Relaxed point defects in ZnSnN2 (P31m)

Each is one defect in a periodic cell, named by the atoms that it adds and removes. Nearby atoms may have rearranged, and its site needn't be the most stable one. Unless it was free, the lattice is the bulk crystal's, which may come from another functional.

O in place of one N atom (N47OSn24Zn24, charge -1), loosely relaxed in r2SCAN+rVV10:
96
Lattice="0 0 10.9299 11.6586 0 0 5.8293 10.0966 0" pbc="T T T"
Sn 8.738 1.64 0.043
Zn 5.806 3.331 0.016
Sn 11.645 3.332 0.019
Zn 14.541 5.001 0.013
Zn 8.711 5.051 0.012
Sn 5.827 6.727 0.013
Zn 11.638 6.734 0.017
Sn 8.71 8.394 0.032
Zn 17.478 10.09 0.043
O 6.403 0.724 1.635
N 0.009 0.001 2.002
N 2.943 1.665 2.059
N 8.908 1.755 2.101
N 5.785 3.388 2.095
N 11.702 3.412 2.083
N 14.526 5.028 2.052
N 8.7 5.067 2.051
N 5.799 6.719 2.078
N 11.606 6.767 2.089
N 8.689 8.337 2.084
N 14.556 8.413 2.065
Zn 7.96 0.054 2.722
Sn 4.898 1.532 2.704
Zn 10.845 1.591 2.731
Zn 1.954 3.318 2.732
Sn 7.789 3.352 2.727
Zn 7.72 6.734 2.745
Sn 13.591 6.729 2.742
Zn 4.939 8.537 2.706
Zn 7.642 10.043 2.706
Sn 10.632 5.036 2.752
Sn 4.794 5.076 2.763
Sn 10.641 8.592 2.788
N 16.504 8.401 4.75
N 13.579 10.082 4.745
N 4.887 1.657 4.796
N 10.695 1.658 4.771
N 1.943 3.348 4.774
N 7.748 3.354 4.803
N 4.83 5.017 4.832
N 10.667 5.028 4.824
N 7.743 6.69 4.791
N 13.571 6.701 4.814
N 7.753 10.061 4.758
N 10.662 8.339 4.897
Sn 2.899 1.643 5.425
Sn 8.754 1.66 5.445
Zn 5.819 3.344 5.422
Zn 11.634 6.697 5.448
Sn 14.572 8.406 5.449
Sn 11.658 3.326 5.472
Zn 8.71 5.048 5.473
Zn 14.539 5.001 5.476
Sn 5.805 6.732 5.476
Sn 8.695 8.38 5.485
Zn 11.664 10.042 5.464
Zn 5.822 10.078 5.513
N 2.892 1.664 7.5
N 8.735 1.668 7.512
N 5.82 3.35 7.514
N 11.651 3.357 7.543
N 14.537 4.995 7.524
N 8.707 5.051 7.525
N 5.813 6.701 7.544
N 11.64 6.709 7.545
N 14.561 8.384 7.515
N 11.69 10.075 7.518
N 17.47 10.078 7.472
N 8.714 8.387 7.561
Zn 10.747 1.54 8.191
Sn 4.82 1.631 8.176
Zn 1.908 3.299 8.202
Sn 7.798 3.342 8.226
Sn 10.641 4.997 8.23
Sn 4.814 5.052 8.223
Zn 7.729 6.743 8.211
Sn 13.624 6.703 8.219
Sn 10.652 8.436 8.215
Zn 4.921 8.516 8.18
Zn 7.611 10.074 8.184
Zn 13.662 10.078 8.162
N 4.837 1.692 10.23
N 10.668 1.675 10.224
N 13.588 3.352 10.241
N 7.767 6.701 10.241
N 4.864 8.393 10.219
N 7.761 10.07 10.224
N 13.646 10.068 10.176
N 7.74 3.34 10.295
N 4.843 5.013 10.288
N 10.673 5.054 10.297
N 13.574 6.708 10.288
N 10.694 8.417 10.295
Zn 5.889 0.009 10.8
Sn 2.882 1.656 10.923
Sn 14.594 8.406 10.923

O in place of one N atom (N95OSn48Zn48, charge +1), relaxed in r2SCAN+rVV10:
192
Lattice="-11.6586 0 -5.465 5.8293 10.0966 -5.465 5.8293 -10.0966 -10.9299" pbc="T T T"
O 0 -0.001 -19.838
Zn -0.939 -1.62 -19.134
Zn 1.872 0.003 -19.134
Zn -0.937 1.622 -19.135
N -3.884 -6.722 -17.086
N 1.942 -3.365 -17.084
N -0.965 -1.667 -17.119
N 1.926 0.002 -17.118
N 7.763 0.002 -17.086
N -0.963 1.668 -17.118
N -0.972 -5.056 -17.05
N -3.892 -3.37 -17.049
N 4.864 -1.686 -17.05
N 4.864 1.685 -17.05
Zn -2.927 -5.072 -16.398
Zn 2.897 -5.017 -16.39
Sn 0 -3.341 -16.392
Sn -2.895 -1.669 -16.39
Sn 2.892 -1.671 -16.392
Zn 5.856 -0.002 -16.398
Sn -2.894 1.67 -16.386
Sn 2.893 1.673 -16.389
Sn 0 3.341 -16.387
Zn 0 0.001 -16.342
N -2.934 -5.083 -14.351
N 0.002 -0.002 -14.394
N 5.869 -0.001 -14.351
N -2.932 -8.414 -14.33
N -5.82 -6.746 -14.326
N -0.009 -6.733 -14.342
N 2.889 -5.005 -14.344
N -5.828 -3.378 -14.342
N -0.001 -3.364 -14.328
N 5.835 -3.36 -14.342
N -2.917 -1.685 -14.326
N 2.915 -1.682 -14.328
N 8.752 -1.667 -14.33
N -2.912 1.679 -14.321
N 2.917 1.684 -14.325
N 8.753 1.667 -14.327
N 0.002 3.359 -14.322
N 5.839 3.358 -14.342
N -2.933 5.08 -14.344
Zn -3.902 -6.758 -13.654
Sn 1.977 -6.715 -13.652
Sn 4.826 -5.071 -13.651
Zn 1.914 -3.317 -13.661
Zn -0.902 -1.556 -13.677
Zn -3.837 -0.002 -13.654
Zn 1.799 0.003 -13.677
Zn 7.803 0 -13.654
Zn -0.896 1.552 -13.666
Zn 1.92 3.322 -13.654
Zn -3.908 6.768 -13.667
Sn -0.988 -8.451 -13.65
Sn -1.001 -5.015 -13.647
Sn -3.847 -3.377 -13.646
Sn 7.813 -3.369 -13.649
Sn 4.844 -1.641 -13.647
Sn 4.847 1.643 -13.646
Sn -3.845 3.373 -13.643
Sn -0.999 5.015 -13.644
N 4.865 -8.427 -11.6
N -3.887 -6.73 -11.618
N 1.932 -6.717 -11.581
N -0.974 -5.061 -11.581
N -6.804 -5.043 -11.58
N 4.851 -5.032 -11.581
N -3.893 -3.377 -11.58
N 1.942 -3.364 -11.62
N -6.787 -1.693 -11.576
N -0.969 -1.679 -11.64
N 4.869 -1.688 -11.581
N -3.885 -0.001 -11.614
N 1.939 0 -11.641
N 7.771 0.001 -11.618
N -6.789 1.683 -11.574
N -0.969 1.679 -11.632
N 4.871 1.683 -11.58
N -3.894 3.374 -11.576
N 1.943 3.364 -11.614
N 7.769 3.371 -11.58
N 4.859 5.031 -11.576
N -0.975 5.06 -11.576
N -3.883 6.726 -11.621
N 1.937 6.721 -11.574
Zn -0.004 -6.732 -10.96
Zn -5.826 -3.372 -10.956
Zn 5.831 -3.363 -10.959
Zn -5.827 3.359 -10.96
Zn 5.833 3.359 -10.956
Zn 0.004 6.726 -10.96
Sn 2.919 -8.42 -10.934
Sn 5.833 -6.738 -10.933
Zn -2.93 -5.079 -10.925
Zn 2.893 -5.011 -10.928
Sn -0.001 -3.342 -10.922
Sn -2.893 -1.674 -10.921
Sn 2.894 -1.671 -10.922
Zn -5.791 -0.005 -10.93
Zn 0.001 -0.001 -10.884
Zn 5.863 -0.003 -10.926
Sn -2.894 1.671 -10.918
Sn 2.896 1.669 -10.92
Sn 0 3.342 -10.918
Zn 2.9 5.012 -10.929
Zn -2.929 5.074 -10.925
Sn -5.826 6.742 -10.937
Sn -2.925 8.416 -10.937
N -2.931 -5.092 -8.879
N 2.898 -5.021 -8.882
N -5.826 -3.372 -8.873
N 0.006 -3.372 -8.854
N -2.919 -1.689 -8.852
N 2.918 -1.693 -8.853
N -5.78 0 -8.879
N 0.002 -0.003 -8.927
N 5.875 -0.008 -8.879
N 2.922 1.684 -8.852
N -5.825 3.376 -8.875
N 5.833 3.36 -8.873
N 2.89 5.006 -8.879
N -2.935 5.084 -8.878
N -5.822 6.748 -8.864
N -0.01 6.732 -8.875
N -2.933 8.417 -8.864
N -8.74 -1.684 -8.848
N -8.738 1.69 -8.848
N -2.915 1.68 -8.848
N 0.004 3.363 -8.848
N 5.829 6.728 -8.849
N 2.907 8.413 -8.849
Sn 1.985 -6.726 -8.18
Sn 4.831 -5.083 -8.18
Sn -0.996 -5.024 -8.18
Sn -3.844 -3.383 -8.178
Zn 1.922 -3.329 -8.19
Sn -6.803 -1.646 -8.188
Zn -0.899 -1.56 -8.214
Sn 4.849 -1.65 -8.18
Zn -3.832 -0.005 -8.186
Zn 1.801 -0.001 -8.214
Zn -0.895 1.55 -8.201
Sn -6.803 1.645 -8.19
Sn 4.852 1.637 -8.179
Zn 1.921 3.318 -8.185
Sn -3.843 3.374 -8.177
Sn -0.999 5.014 -8.177
Sn -6.825 5.083 -8.185
Sn 4.827 5.069 -8.188
Sn 1.977 6.715 -8.189
Zn -3.902 6.76 -8.191
Sn -0.989 8.452 -8.186
N -0.966 -1.677 -6.171
N 1.937 -0.002 -6.171
N -0.968 1.677 -6.161
N 1.945 -3.369 -6.146
N -6.785 -1.686 -6.116
N -9.732 0.002 -6.143
N -3.885 0.001 -6.143
N -6.786 1.687 -6.118
N -3.894 3.375 -6.108
N 1.942 3.366 -6.142
N 4.853 5.034 -6.116
N -0.976 5.06 -6.108
N 1.932 6.721 -6.118
N 4.864 8.429 -6.144
Zn 2.897 -5.019 -5.459
Sn 0 -3.344 -5.457
Sn -2.89 -1.673 -5.457
Sn 2.896 -1.672 -5.457
Zn -5.791 -0.001 -5.467
Sn -8.755 1.684 -5.473
Sn -2.893 1.672 -5.45
Sn 2.895 1.667 -5.456
Sn -0.001 3.342 -5.45
Zn -5.827 3.368 -5.496
Zn 2.897 5.015 -5.467
Zn -0.003 6.73 -5.496
Sn 2.92 8.424 -5.473
Zn 0.002 -0.002 -5.412
N -5.801 0 -3.419
N 0.001 0 -3.448
N -2.918 1.684 -3.378
N 0.001 3.368 -3.378
N 2.9 5.024 -3.419
Zn -0.904 -1.561 -2.748
Zn -3.849 -0.001 -2.735
Zn 1.804 0.003 -2.747
Zn -0.899 1.556 -2.734
Zn 1.926 3.334 -2.735
Zn 0.001 -0.002 -0.038
